Relaxed crystal structures

Li3NiH (Pm-3m), relaxed in r2SCAN:
{"group": "Pm-3m", "cell": {"a": 3.825}, "sites": [["Ni", "1a", 0, 0, 0], ["H", "1b", 0.5, 0.5, 0.5], ["Li", "3c", 0, 0.5, 0.5]]}
